Relaxed point defects in RbTbMo2O8 (C2/c)

Each is one defect in a periodic cell, named by the atoms that it adds and removes. Nearby atoms may have rearranged, and its site needn't be the most stable one. Unless it was free, the lattice is the bulk crystal's, which may come from another functional.

One interstitial Rb atom (Mo16O64Rb9Tb8, charge +1), loosely relaxed in r2SCAN:
97
Lattice="-10.646 0 0.0205 -0.5362 0 -11.6889 5.0549 -10.3612 -5.8547" pbc="T T T"
Mo 0.14 -10.175 -16.198
Rb 3.272 -8.313 -16.086
Mo -4.243 -10.31 -15.963
O 0.451 -8.606 -15.414
O -6.366 -5.94 -14.928
O -3.028 -9.173 -14.75
O 1.542 -6.305 -14.522
O -5.729 -9.615 -14.236
O -1.506 -6.841 -13.964
O -2.982 -4.476 -13.552
O 2.315 -9.663 -13.428
Mo -7.823 -5.204 -13.294
Mo -2.457 -10.306 -13.228
Tb 0.774 -7.977 -13.157
Rb -4.677 -7.254 -13.196
Mo -1.434 -5.219 -13.16
Tb -4.615 -2.832 -13.168
O -0.937 -9.475 -12.828
O -6.372 -4.306 -12.758
O -7.692 -6.843 -12.473
O -2.293 -1.661 -12.44
O 1.58 -4.536 -12.318
O -3.556 -9.594 -12.086
O -0.211 -6.399 -11.866
O -5.457 -1.112 -11.844
O -1.034 -4.178 -11.554
O -6.3 -9.248 -11.53
O -2.849 -6.261 -11.426
O -8.185 -0.638 -11.266
O -3.809 -3.782 -11.15
O 1.3 -8.698 -10.89
O -5.456 -5.974 -10.539
Rb -8.079 -3.131 -10.479
O -0.131 -0.86 -10.523
Mo -3.807 -5.407 -10.267
Mo 0.161 -5.337 -10.315
Tb -1.8 -2.445 -10.251
Rb -1.806 -8.532 -10.206
Tb -7.172 -7.568 -10.216
Mo 1.391 -10.338 -10.081
O 1.792 -5.938 -9.975
O -3.518 -0.881 -9.94
Rb -5.497 -2.803 -9.561
O -4.917 -8.732 -9.509
O 0.198 -3.668 -9.491
O -6.082 -0.394 -9.178
O -0.82 -6.149 -9.145
O -2.735 -4.148 -8.971
O 2.687 -9.251 -8.896
O -3.421 -6.424 -8.685
O -8.804 -1.12 -8.58
O -0.063 -9.603 -8.331
O -5.284 -4.72 -8.074
O -6.758 -6.9 -7.961
O -1.301 -1.688 -7.987
O -7.982 -4.301 -7.681
O -2.679 -9.551 -7.574
Mo -2.268 -5.206 -7.385
Tb -4.348 -7.999 -7.289
Rb 0.944 -7.228 -7.297
Tb 0.898 -2.823 -7.317
Mo -1.163 -0.026 -7.226
Mo -6.589 -5.291 -7.129
O -5.937 -9.629 -6.979
O -0.707 -4.472 -7.016
Rb -4.287 -1.929 -7.01
O -2.194 -6.839 -6.579
O -7.272 -1.575 -6.61
O 2.098 -9.59 -6.203
O -3.303 -4.404 -6.243
O 0.12 -1.126 -6.021
O -5.254 -6.378 -5.913
O -0.636 -9.157 -5.676
O -6.082 -4.106 -5.603
O 2.642 -5.965 -5.514
O -2.59 -0.765 -5.345
O -3.883 -8.686 -5.068
O 1.456 -3.545 -5.148
O 0.041 -5.955 -4.731
O -5.212 -0.755 -4.631
Tb -1.636 -7.524 -4.407
Mo -4.797 -5.187 -4.433
Rb -1.569 -3.188 -4.396
Tb -6.874 -2.369 -4.377
Mo -10.074 -0.007 -4.448
Mo 1.587 -5.182 -4.349
O -3.235 -5.946 -4.075
O -8.52 -0.776 -4.071
O -4.638 -3.529 -3.66
O -0.478 -0.803 -3.332
O -7.745 -4.064 -3.144
O -3.208 -1.123 -2.703
O 0.161 -4.39 -2.582
O -6.383 -1.62 -2.157
Rb -9.399 -1.974 -1.504
Mo -1.906 -0.018 -1.507
Mo -6.197 -0.009 -1.344

One interstitial Tb atom (Mo16O64Rb8Tb9, charge +3), loosely relaxed in r2SCAN:
97
Lattice="-10.646 0 0.0205 -0.5362 0 -11.6889 5.0549 -10.3612 -5.8547" pbc="T T T"
Mo -0.061 -10.314 -16.184
Rb 3.149 -8.336 -16.103
Mo -4.382 -10.119 -15.927
O 0.063 -8.663 -15.388
O -3.041 -9.243 -14.88
O -6.32 -5.988 -14.948
O -5.681 -9.649 -14.355
O 1.603 -6.275 -14.376
O -0.285 -4.332 -14.092
O -1.486 -6.732 -13.81
O 2.353 -9.507 -13.533
O -2.871 -4.334 -13.356
Tb 0.678 -7.997 -13.175
Mo -7.674 -5.16 -13.183
Tb -4.562 -2.761 -13.181
Rb -4.552 -7.198 -13.118
Mo -1.35 -5.127 -12.986
O -1 -9.617 -12.939
O -6.106 -4.452 -12.827
O -2.46 -1.657 -12.477
O -7.619 -6.758 -12.365
O -3.591 -9.692 -12.272
O -8.664 -4.253 -11.985
O -5.508 -1.095 -11.857
O -0.093 -6.316 -11.79
O -6.29 -9.237 -11.645
O -2.738 -5.947 -11.273
O -0.707 -3.968 -11.345
O -8.381 -0.701 -11.208
O 1.191 -8.754 -11.026
O -4.02 -3.559 -10.882
Tb -9.491 -2.604 -10.743
Mo -5.016 -10.359 -10.47
O -5.391 -5.973 -10.508
O -0.229 -0.944 -10.531
Rb -1.889 -8.506 -10.331
Tb -7.021 -7.61 -10.224
Rb -6.649 -3.273 -10.19
Tb -2.129 -2.341 -10.242
Mo 0.278 -5.496 -10.145
Mo -3.83 -5.247 -10.108
O -3.556 -0.67 -9.922
O 1.827 -6.224 -9.834
O -4.901 -8.718 -9.639
O 0.629 -3.908 -9.189
O -6.165 -0.761 -9.184
O 2.645 -9.253 -9.003
O -0.794 -6.239 -9.031
O -2.581 -4.126 -8.913
O -8.855 -1.323 -8.712
O -3.44 -6.345 -8.581
O -0.129 -9.541 -8.407
O -5.285 -4.456 -8.288
O -1.482 -1.606 -8.109
O -6.506 -6.87 -7.996
O -2.757 -9.582 -7.643
O -7.919 -4.455 -7.57
Mo -7.535 -0.136 -7.482
Mo 3.054 -10.357 -7.444
Tb -4.436 -7.995 -7.404
Mo -1.184 -10.312 -7.28
Mo -2.188 -5.196 -7.298
Rb -4.368 -2.019 -7.29
Mo -1.214 -0.024 -7.32
Rb 1.023 -7.202 -7.193
Mo -6.38 -5.221 -7.177
Tb 1.093 -2.905 -7.162
O -5.995 -9.681 -7.083
O -0.652 -4.42 -6.905
O -7.379 -1.713 -6.624
O -2.059 -6.816 -6.504
O 2.029 -9.564 -6.292
O -3.266 -4.403 -6.192
O 0.07 -1.144 -6.15
O -5.161 -6.331 -5.958
O -0.765 -9.22 -5.703
O -5.983 -4.096 -5.629
O -2.609 -0.768 -5.547
O 2.722 -5.959 -5.388
O -4.086 -8.688 -5.195
O -9.034 -3.5 -4.969
O -5.221 -0.801 -4.735
O 0.121 -5.872 -4.6
Tb -1.449 -7.471 -4.368
Mo -4.712 -5.219 -4.405
Rb -1.549 -3.195 -4.355
Tb -6.818 -2.396 -4.372
Mo -3.674 -0.01 -4.39
Mo 1.706 -5.173 -4.232
O -8.504 -0.75 -4.228
O -3.166 -5.994 -4.008
O -4.58 -3.573 -3.633
O -0.486 -0.774 -3.513
O -7.639 -4.063 -3.01
O -3.244 -1.109 -2.818
O -6.377 -1.609 -2.17
Rb -9.356 -1.843 -1.875

One interstitial Tb atom (Mo16O64Rb8Tb9, charge +2, atomic moments summing to 0.9 μB), loosely relaxed in r2SCAN:
97
Lattice="-10.646 0 0.0205 -0.5362 0 -11.6889 5.0549 -10.3612 -5.8547" pbc="T T T"
Mo -0.053 -10.331 -16.176
Rb 3.164 -8.346 -16.105
Mo -4.429 -10.091 -15.911
O 0.072 -8.674 -15.381
O -6.314 -5.986 -14.953
O -2.973 -9.227 -14.816
O -5.702 -9.667 -14.354
O 1.603 -6.282 -14.389
O -0.288 -4.342 -14.112
O -1.483 -6.74 -13.808
O 2.341 -9.496 -13.529
O -2.874 -4.34 -13.359
Tb 0.669 -7.998 -13.177
Mo -7.677 -5.162 -13.196
Tb -4.562 -2.76 -13.177
Rb -4.554 -7.212 -13.131
Mo -1.347 -5.129 -12.992
O -0.986 -9.613 -12.904
O -6.11 -4.448 -12.832
O -2.457 -1.659 -12.49
O -7.616 -6.759 -12.373
O -3.588 -9.662 -12.21
O -8.674 -4.266 -12.005
O -0.086 -6.316 -11.795
O -5.494 -1.12 -11.844
O -6.295 -9.232 -11.637
O -0.715 -3.988 -11.365
O -2.743 -5.965 -11.278
O -8.37 -0.729 -11.281
O 1.174 -8.751 -11.007
O -4.011 -3.569 -10.888
Tb -9.444 -2.551 -10.773
O -0.258 -1.005 -10.575
Mo -5.013 -10.344 -10.469
O -5.394 -5.972 -10.508
Rb -1.871 -8.506 -10.291
Tb -7.02 -7.608 -10.224
Mo 0.292 -5.468 -10.158
Rb -6.648 -3.273 -10.197
Tb -2.09 -2.335 -10.242
Mo -3.825 -5.25 -10.113
O -3.536 -0.679 -9.924
O 1.846 -6.196 -9.849
O -4.904 -8.705 -9.63
O 0.622 -3.883 -9.21
O -6.13 -0.782 -9.166
O 2.631 -9.245 -8.994
O -0.778 -6.219 -9.043
O -2.576 -4.131 -8.918
O -8.86 -1.287 -8.729
O -3.437 -6.347 -8.581
O -0.157 -9.595 -8.352
O -5.285 -4.454 -8.288
O -1.477 -1.639 -8.074
O -6.508 -6.867 -7.992
O -2.776 -9.574 -7.665
O -7.922 -4.451 -7.577
Mo -7.548 -0.072 -7.478
Mo 3.06 -10.355 -7.442
Tb -4.419 -7.995 -7.378
Mo -2.177 -5.191 -7.302
Rb -4.383 -2.018 -7.283
Mo -1.232 -0.035 -7.315
Mo -1.243 -10.353 -7.231
Rb 1.005 -7.224 -7.206
Mo -6.386 -5.218 -7.179
Tb 1.103 -2.868 -7.19
O -5.996 -9.668 -7.075
O -0.64 -4.417 -6.912
O -7.416 -1.695 -6.642
O -2.043 -6.81 -6.516
O 2.035 -9.568 -6.289
O -3.258 -4.397 -6.196
O 0.081 -1.138 -6.135
O -5.16 -6.321 -5.959
O -0.754 -9.235 -5.69
O -5.989 -4.09 -5.631
O -2.626 -0.762 -5.542
O 2.716 -5.971 -5.404
O -3.972 -8.627 -5.178
O -9.049 -3.514 -4.987
O -5.235 -0.801 -4.72
O 0.118 -5.899 -4.606
Tb -1.478 -7.518 -4.362
Mo -4.705 -5.21 -4.408
Rb -1.539 -3.186 -4.364
Tb -6.849 -2.388 -4.388
Mo -3.688 -0.008 -4.376
Mo 1.696 -5.187 -4.247
O -8.513 -0.758 -4.207
O -3.158 -5.979 -4.011
O -4.569 -3.567 -3.638
O -0.499 -0.751 -3.511
O -7.644 -4.072 -3.029
O -3.242 -1.11 -2.82
O -6.408 -1.639 -2.155
Rb -9.391 -1.851 -1.88

One interstitial Mo atom (Mo17O64Rb8Tb8, charge +6), loosely relaxed in r2SCAN:
97
Lattice="-10.646 0 0.0205 -0.5362 0 -11.6889 5.0549 -10.3612 -5.8547" pbc="T T T"
Mo -0.091 -10.317 -16.182
Rb 3.113 -8.317 -16.153
Mo -4.527 -10.158 -15.573
O 0.031 -8.641 -15.426
O -3.034 -9.238 -14.879
O -6.317 -5.991 -14.849
O -5.763 -9.657 -14.438
O 1.563 -6.269 -14.433
O -0.308 -4.32 -14.073
O -1.506 -6.717 -13.821
O 2.366 -9.404 -13.535
Mo -7.431 -5.296 -13.516
O -2.905 -4.339 -13.39
Tb 0.66 -7.949 -13.233
Tb -4.55 -2.719 -13.154
Rb -4.465 -7.211 -13.088
Mo -1.398 -5.124 -13.006
O -0.936 -9.576 -12.922
O -6.229 -4.291 -12.767
O -2.477 -1.639 -12.496
O -7.666 -6.608 -12.336
O -3.525 -9.642 -12.23
O -8.862 -3.921 -11.909
O -5.489 -1.082 -11.87
O -0.043 -6.276 -11.805
O -6.234 -9.155 -11.713
O -2.661 -5.874 -11.267
O -0.678 -3.846 -11.314
O -8.414 -1.336 -11.125
O 1.183 -8.729 -11.039
O -4.021 -3.561 -10.884
Mo -9.562 -2.656 -10.882
O -0.184 -1.262 -10.599
Mo -4.947 -10.282 -10.501
O -5.335 -5.977 -10.508
Rb -1.857 -8.398 -10.294
Mo 0.391 -5.407 -10.269
Mo 1.33 -10.298 -10.195
Tb -6.968 -7.571 -10.212
Tb -2.194 -2.314 -10.248
Mo -3.796 -5.226 -10.096
Rb -6.657 -3.335 -10.099
O -3.566 -0.612 -9.915
O 1.915 -6.101 -9.849
O -4.856 -8.661 -9.639
O 0.981 -3.635 -9.366
O -6.183 -0.752 -9.168
O -0.686 -6.001 -9.091
O 2.641 -9.221 -9.034
O -2.632 -4.07 -8.856
O -3.373 -6.336 -8.568
O -8.859 -1.199 -8.568
O -0.053 -9.521 -8.498
O -5.273 -4.538 -8.21
O -1.524 -1.539 -8.117
O -6.51 -6.914 -7.956
O -2.693 -9.657 -7.651
Mo 3.064 -10.34 -7.465
O -7.921 -4.475 -7.538
Tb -4.385 -8.051 -7.386
Mo -7.468 -0.098 -7.43
Mo -1.096 -10.328 -7.347
Mo -2.192 -5.162 -7.283
Rb -4.43 -2.076 -7.284
Rb 1.026 -7.168 -7.239
O -5.981 -9.688 -7.111
Mo -6.407 -5.281 -7.14
Tb 1.145 -2.863 -7.125
O -0.663 -4.331 -6.976
Mo -1.462 -0.127 -7.048
O -7.323 -1.681 -6.593
O -2.003 -6.789 -6.53
O 2.03 -9.543 -6.339
O 0.104 -1.093 -6.18
O -3.279 -4.45 -6.086
O -5.151 -6.405 -5.891
O -0.81 -9.268 -5.73
O -5.961 -4.133 -5.577
O -2.597 -0.721 -5.609
O 2.691 -5.917 -5.375
O -4.088 -9.059 -5.24
O -9.032 -3.452 -4.959
O -5.203 -0.786 -4.742
O 0.064 -5.807 -4.64
Mo -4.612 -5.199 -4.48
Tb -1.408 -7.511 -4.414
Tb -6.844 -2.384 -4.374
Rb -1.515 -3.134 -4.343
Mo 1.644 -5.142 -4.239
O -8.464 -0.705 -4.235
O -3.174 -6.082 -4.011
O -4.508 -3.638 -3.609
O -0.479 -0.684 -3.603
O -7.705 -4.014 -2.958
O -3.227 -1.095 -2.865
O -6.258 -1.611 -2.241
Rb -9.398 -1.773 -1.949

One interstitial Mo atom (Mo17O64Rb8Tb8, charge +5, atomic moments summing to 0.9 μB), loosely relaxed in r2SCAN:
97
Lattice="-10.646 0 0.0205 -0.5362 0 -11.6889 5.0549 -10.3612 -5.8547" pbc="T T T"
Mo -0.059 -10.296 -16.167
Rb 3.181 -8.321 -16.134
Mo -4.35 -10.275 -15.75
O 0.064 -8.62 -15.42
O -3.003 -9.259 -14.91
O -6.366 -5.927 -14.825
O -5.699 -9.773 -14.483
O 1.562 -6.229 -14.415
O -0.323 -4.303 -14.054
O -1.508 -6.719 -13.826
O 2.399 -9.42 -13.55
Mo -7.511 -5.192 -13.423
O -2.92 -4.348 -13.373
Tb 0.705 -7.957 -13.197
Tb -4.545 -2.695 -13.164
Rb -4.513 -7.217 -13.117
Mo -1.408 -5.134 -13
O -0.937 -9.528 -12.923
O -6.184 -4.299 -12.758
O -2.49 -1.645 -12.478
O -7.713 -6.575 -12.317
O -3.534 -9.624 -12.233
O -8.754 -3.909 -12.002
O -0.068 -6.286 -11.786
O -5.486 -1.073 -11.845
O -6.252 -9.163 -11.714
O -2.71 -5.905 -11.266
O -0.716 -3.932 -11.296
O -8.48 -1.188 -11.053
O 1.251 -8.698 -11.03
Mo -9.663 -2.722 -11.015
O -4.047 -3.567 -10.873
O -0.203 -1.29 -10.592
Mo -4.967 -10.283 -10.521
O -5.383 -5.981 -10.506
Mo 1.427 -10.326 -10.269
Rb -1.851 -8.441 -10.295
Tb -7.014 -7.591 -10.217
Mo 0.331 -5.466 -10.198
Tb -2.203 -2.338 -10.229
Mo -3.838 -5.241 -10.098
Rb -6.715 -3.257 -10.079
O -3.538 -0.61 -9.909
O 1.883 -6.123 -9.81
O -4.875 -8.673 -9.639
O 0.849 -3.691 -9.427
O -6.139 -0.727 -9.14
O 2.667 -9.229 -9.01
O -0.736 -6.116 -9.038
O -2.636 -4.107 -8.871
O -3.417 -6.345 -8.565
O -8.801 -1.201 -8.499
O -0.082 -9.492 -8.429
O -5.292 -4.51 -8.225
O -1.561 -1.605 -8.092
O -6.516 -6.899 -7.954
O -2.716 -9.656 -7.628
Mo 3.06 -10.341 -7.45
O -7.932 -4.469 -7.545
Tb -4.396 -8.038 -7.393
Mo -7.462 -0.092 -7.411
Mo -1.107 -10.316 -7.313
Mo -2.206 -5.182 -7.284
Rb -4.373 -2.053 -7.272
Mo -1.258 -0.054 -7.29
Rb 1.03 -7.182 -7.201
Tb 1.125 -2.878 -7.159
O -5.974 -9.704 -7.097
Mo -6.408 -5.264 -7.141
O -0.664 -4.362 -6.983
O -7.263 -1.655 -6.557
O -2.036 -6.81 -6.519
O 2.043 -9.536 -6.309
O 0.101 -1.096 -6.209
O -3.281 -4.453 -6.105
O -5.163 -6.388 -5.891
O -0.81 -9.257 -5.696
O -5.974 -4.127 -5.575
O -2.561 -0.704 -5.615
O 2.696 -5.928 -5.37
O -4.029 -9.022 -5.252
O -9.04 -3.457 -4.987
O -5.164 -0.764 -4.751
O 0.065 -5.799 -4.637
Tb -1.415 -7.49 -4.399
Mo -4.675 -5.207 -4.425
Rb -1.527 -3.137 -4.365
Tb -6.795 -2.343 -4.379
Mo 1.649 -5.132 -4.251
O -8.472 -0.7 -4.257
O -3.21 -6.081 -4.002
O -4.511 -3.611 -3.619
O -0.472 -0.707 -3.614
O -7.706 -3.978 -2.984
O -3.213 -1.083 -2.856
O -6.249 -1.607 -2.221
Rb -9.359 -1.746 -1.974

O in place of one Rb atom (Mo16O65Rb7Tb8, charge +1), loosely relaxed in r2SCAN:
96
Lattice="-10.646 0 0.0205 -0.5362 0 -11.6889 5.0549 -10.3612 -5.8547" pbc="T T T"
Mo -4.192 -10.326 -15.995
O 0.373 -8.593 -15.263
O 1.68 -7.874 -15.266
O -6.383 -5.983 -14.976
O -2.91 -9.209 -14.757
O 1.378 -6.571 -14.653
O -5.714 -9.539 -14.265
O -1.586 -6.836 -13.879
O -2.876 -4.392 -13.49
O 2.32 -9.771 -13.356
Mo -2.461 -10.314 -13.202
Rb -4.61 -7.209 -13.175
Mo -7.669 -5.181 -13.238
Mo -1.357 -5.229 -13.112
Tb -4.487 -2.854 -13.139
Tb 0.824 -8.115 -12.95
O -0.9 -9.564 -12.791
O -6.167 -4.419 -12.784
O -7.681 -6.838 -12.516
O -2.296 -1.649 -12.405
O -3.527 -9.545 -12.073
O -8.767 -4.41 -12.136
O -0.073 -6.33 -11.891
O -5.384 -1.186 -11.809
O -0.905 -4.106 -11.561
O -6.286 -9.257 -11.524
O -2.859 -5.997 -11.315
O -8.145 -0.731 -11.277
O -4.02 -3.561 -10.953
O 1.329 -8.727 -10.822
O -0.097 -0.802 -10.557
O -5.477 -5.965 -10.539
Mo -4.87 -0.08 -10.427
Mo 0.367 -5.213 -10.33
Rb -1.821 -8.372 -10.172
Tb -7.089 -7.592 -10.172
Mo -3.913 -5.213 -10.174
Rb -7.117 -3.137 -10.212
Tb -1.708 -2.424 -10.232
O 1.937 -5.952 -9.972
O -3.394 -0.849 -9.9
O 0.472 -3.553 -9.565
O -4.919 -8.729 -9.493
O -0.678 -6.002 -9.197
O -5.957 -0.605 -9.19
O -2.621 -4.084 -8.959
O 2.706 -9.262 -8.841
O -3.493 -6.291 -8.608
O -8.769 -1.081 -8.593
O -5.404 -4.347 -8.359
O -0.097 -9.6 -8.292
O -6.57 -6.783 -8.002
O -1.164 -1.67 -8.038
O -2.706 -9.523 -7.596
O -8.017 -4.358 -7.625
Mo -2.206 -5.155 -7.385
Tb 0.962 -2.767 -7.376
Mo 3.171 -10.337 -7.292
Tb -4.391 -7.934 -7.261
Rb 1.029 -7.225 -7.32
Rb -4.321 -1.963 -7.286
Mo -1.097 -0.003 -7.264
Mo -1.21 -10.335 -7.176
Mo -6.468 -5.126 -7.231
O -5.91 -9.62 -6.963
O -0.639 -4.41 -7.032
O -2.113 -6.806 -6.6
O -7.369 -1.595 -6.575
O -3.248 -4.35 -6.256
O 2.111 -9.573 -6.118
O -5.183 -6.228 -6.007
O 0.157 -1.102 -6.022
O -6.043 -4.029 -5.653
O -0.608 -9.228 -5.623
O 2.65 -5.888 -5.502
O -2.63 -0.844 -5.31
O 1.465 -3.461 -5.152
O -3.734 -8.685 -5.095
O 0.031 -5.931 -4.809
O -5.237 -0.762 -4.607
Tb -1.634 -7.524 -4.421
Mo -4.795 -5.193 -4.431
Mo 1.549 -5.099 -4.445
Rb -1.54 -3.199 -4.376
Tb -6.848 -2.346 -4.355
Mo -10.062 -0.015 -4.429
Mo -3.664 -0.041 -4.194
O -3.225 -5.923 -4.059
O -8.496 -0.766 -4.052
O -4.662 -3.543 -3.625
O -0.457 -0.819 -3.316
O -7.764 -4.23 -3.108
O -3.212 -1.111 -2.651
O 0.284 -4.504 -2.586
O -6.412 -1.611 -2.093
Rb -9.382 -2.023 -1.428

O in place of one Rb atom (Mo16O65Rb7Tb8, charge +3), loosely relaxed in r2SCAN:
96
Lattice="-10.646 0 0.0205 -0.5362 0 -11.6889 5.0549 -10.3612 -5.8547" pbc="T T T"
Mo 0.104 -10.324 -16.137
Mo -4.219 -10.335 -16.01
O 0.15 -8.693 -15.325
O -6.688 -6.349 -15.254
O -2.929 -9.22 -14.756
O -5.71 -9.572 -14.304
O 1.495 -6.246 -14.315
O -1.554 -6.735 -13.841
O 2.347 -9.641 -13.45
O -3.024 -4.4 -13.475
Rb -4.692 -7.223 -13.232
Tb 0.765 -8.081 -13.125
Mo -7.826 -5.183 -13.102
Tb -4.665 -2.741 -13.144
Mo -1.628 -5.238 -12.873
O -6.207 -4.521 -12.935
O -0.918 -9.589 -12.832
O -7.671 -6.84 -12.404
O -2.374 -1.667 -12.411
O -3.521 -9.596 -12.099
O -8.844 -4.386 -11.925
O -0.139 -6.323 -11.788
O -5.431 -1.094 -11.834
O -6.252 -9.28 -11.569
O -0.936 -4.065 -11.539
O -2.854 -5.959 -11.38
O -8.176 -0.739 -11.269
O 1.291 -8.737 -10.914
O -4.107 -3.597 -10.937
O -5.496 -5.997 -10.562
O -0.123 -0.825 -10.582
Mo 0.415 -5.217 -10.31
Rb -1.798 -8.402 -10.238
Tb -7.115 -7.7 -10.23
Mo -3.986 -5.219 -10.171
Rb -7.102 -3.073 -10.209
Tb -1.799 -2.295 -10.23
O 1.896 -6.014 -9.88
O -3.457 -0.811 -9.871
O -4.881 -8.744 -9.548
O 0.509 -3.613 -9.511
O -6.046 -0.733 -9.169
O -0.739 -5.971 -9.075
O 2.671 -9.281 -8.897
O -2.662 -4.066 -8.921
O -3.464 -6.326 -8.67
O -8.791 -1.11 -8.601
O -0.06 -9.575 -8.362
O -5.406 -4.38 -8.436
O -1.22 -1.663 -8.054
O -6.595 -6.872 -8.035
Mo -1.921 -5.284 -7.652
O -2.663 -9.585 -7.629
O -8.049 -4.545 -7.504
Mo -7.516 -0.007 -7.38
Tb -4.349 -8.086 -7.335
Mo -6.437 -5.233 -7.326
Tb 1.077 -2.75 -7.312
Rb -4.327 -1.943 -7.339
Mo -1.124 0 -7.302
Mo -1.115 -10.351 -7.223
Rb 1.096 -7.233 -7.222
O -5.924 -9.66 -7.017
O -0.597 -4.375 -6.981
O -2.036 -6.73 -6.611
O -7.402 -1.68 -6.594
O -3.197 -4.315 -6.252
O 2.137 -9.564 -6.155
O -5.081 -6.275 -6.148
O 0.156 -1.148 -6.041
O -0.654 -9.207 -5.701
O -6.145 -4.257 -5.625
O -2.627 -0.796 -5.421
O -3.735 -8.706 -5.132
O 2.897 -6.31 -5.058
Mo -4.294 -4.935 -4.99
O 1.519 -3.616 -5.001
O 0.218 -6.029 -4.68
O -5.226 -0.817 -4.664
O -6.777 -6.969 -4.5
Mo -10.024 -0.038 -4.475
Tb -1.533 -7.642 -4.382
Rb -1.532 -3.045 -4.402
Tb -6.856 -2.394 -4.355
Mo -3.677 -0.033 -4.277
O -3.295 -6.046 -4.076
O -8.473 -0.82 -4.079
Mo 1.261 -4.92 -3.802
O -4.567 -3.603 -3.814
O -0.428 -0.806 -3.356
O -7.71 -4.067 -2.97
O -3.21 -1.143 -2.731
O 0.113 -4.315 -2.533
O -6.269 -1.659 -2.152
Mo -1.924 0 -1.473
Rb -9.365 -1.95 -1.408

O in place of one Rb atom (Mo16O65Rb7Tb8, charge -1), loosely relaxed in r2SCAN:
96
Lattice="-10.646 0 0.0205 -0.5362 0 -11.6889 5.0549 -10.3612 -5.8547" pbc="T T T"
O -0.053 -8.794 -15.333
O -6.306 -5.863 -14.961
O -2.954 -9.256 -14.777
O 2.191 -7.618 -14.787
O 1.691 -6.286 -14.431
O -5.763 -9.571 -14.276
O -1.547 -6.841 -13.85
O -2.896 -4.389 -13.46
O 2.269 -9.821 -13.385
Tb 0.755 -8.092 -13.209
Rb -4.643 -7.225 -13.198
Mo -7.689 -5.097 -13.177
Mo -1.367 -5.206 -13.082
Tb -4.514 -2.772 -13.126
O -0.927 -9.651 -12.846
O -6.162 -4.3 -12.792
O -7.536 -6.697 -12.381
O -2.359 -1.637 -12.42
O -3.541 -9.568 -12.103
O -8.804 -4.343 -12.068
O -0.063 -6.312 -11.89
O -5.477 -1.126 -11.86
O -6.306 -9.271 -11.551
O -0.94 -4.092 -11.526
O -2.868 -6.006 -11.313
O -8.229 -0.789 -11.285
O 1.33 -8.74 -10.95
O -4.004 -3.556 -10.927
O -0.175 -0.82 -10.579
O -5.469 -5.948 -10.512
Rb -1.807 -8.378 -10.253
Mo 0.364 -5.222 -10.322
Mo -5.045 -0.047 -10.285
Tb -7.089 -7.581 -10.209
Mo -3.901 -5.211 -10.156
Rb -7.128 -3.188 -10.196
Tb -1.823 -2.379 -10.234
Mo -9.308 0.001 -10.164
O 1.923 -5.976 -9.936
O -3.502 -0.818 -9.888
O -4.917 -8.721 -9.539
O 0.486 -3.583 -9.538
O -0.691 -6.019 -9.189
O -6.103 -0.867 -9.16
O 2.676 -9.226 -8.896
O -2.611 -4.1 -8.943
O -3.468 -6.315 -8.601
O -8.843 -1.114 -8.606
O -0.103 -9.547 -8.374
O -5.379 -4.367 -8.351
O -6.54 -6.8 -7.995
O -1.211 -1.704 -8.037
O -2.727 -9.568 -7.631
O -7.992 -4.395 -7.595
Mo -2.167 -5.19 -7.381
Tb 0.979 -2.799 -7.356
Mo -7.548 -0.012 -7.388
Mo 3.117 -10.317 -7.324
Tb -4.388 -7.971 -7.261
Rb 1.045 -7.198 -7.28
Rb -4.327 -1.996 -7.278
Mo -1.154 -0.029 -7.276
Mo -1.177 -10.338 -7.249
Mo -6.431 -5.15 -7.208
O -5.943 -9.61 -7.005
O -0.597 -4.455 -7.011
O -2.063 -6.825 -6.591
O -7.451 -1.656 -6.592
O -3.201 -4.37 -6.251
O 2.077 -9.551 -6.181
O -5.132 -6.23 -6.007
O 0.145 -1.127 -6.035
O -0.72 -9.262 -5.707
O -5.99 -4.017 -5.66
O 2.759 -5.906 -5.462
O -2.614 -0.861 -5.345
O -3.772 -8.721 -5.112
O 1.484 -3.528 -5.132
O 0.157 -6.012 -4.691
O -5.234 -0.745 -4.674
Mo -10.063 -0.014 -4.468
Tb -1.542 -7.596 -4.382
Mo -4.704 -5.158 -4.434
Mo 1.671 -5.144 -4.37
Rb -1.505 -3.211 -4.369
Tb -6.843 -2.343 -4.369
Mo -3.664 -0.007 -4.27
O -3.161 -5.954 -4.059
O -8.499 -0.766 -4.082
O -4.532 -3.501 -3.672
O -0.459 -0.81 -3.353
O -7.732 -4.047 -3.075
O -3.224 -1.072 -2.697
O 0.259 -4.463 -2.545
O -6.359 -1.615 -2.185
Rb -9.409 -2 -1.456
